Relaxed crystal structures

FeCr2Te4 (C2/m), relaxed in r2SCAN:
{"group": "C2/m", "cell": {"a": 13.922, "b": 4.091, "c": 6.976, "beta": 120.53}, "sites": [["Fe", "2a", 0, 0, 0], ["Cr", "4i", 0.2518, 0, 0.2612], ["Te", "4i", 0.1256, 0, 0.4597], ["Te", "4i", 0.3718, 0, 0.0379]]}

Cr4Al (I4/mmm), relaxed in r2SCAN:
{"group": "I4/mmm", "cell": {"a": 2.991, "c": 14.905}, "sites": [["Al", "2a", 0, 0, 0], ["Cr", "4e", 0, 0, 0.3956], ["Cr", "4e", 0, 0, 0.1985]]}

Cr2VTe4 (C2/m), relaxed in r2SCAN:
{"group": "C2/m", "cell": {"a": 14.278, "b": 4.004, "c": 6.978, "beta": 118.43}, "sites": [["Cr", "4i", 0.2601, 0, 0.2751], ["V", "2a", 0, 0, 0], ["Te", "4i", 0.1244, 0, 0.4524], ["Te", "4i", 0.368, 0, 0.0286]]}

Cr3Al2B4 (Immm), relaxed in r2SCAN:
{"group": "Immm", "cell": {"a": 2.986, "b": 2.962, "c": 18.985}, "sites": [["Cr", "2a", 0, 0, 0], ["Cr", "4j", 0.5, 0, 0.3712], ["Al", "4j", 0.5, 0, 0.2074], ["B", "4j", 0.5, 0, 0.0922], ["B", "4i", 0, 0, 0.4545]]}

Cr5Ga (P-3m1), relaxed in r2SCAN:
{"group": "P-3m1", "cell": {"a": 4.207, "c": 5.186}, "sites": [["Ga", "1a", 0, 0, 0], ["Cr", "1b", 0, 0, 0.5], ["Cr", "2d", "1/3", "2/3", 0.1765], ["Cr", "2d", "1/3", "2/3", 0.6715]]}
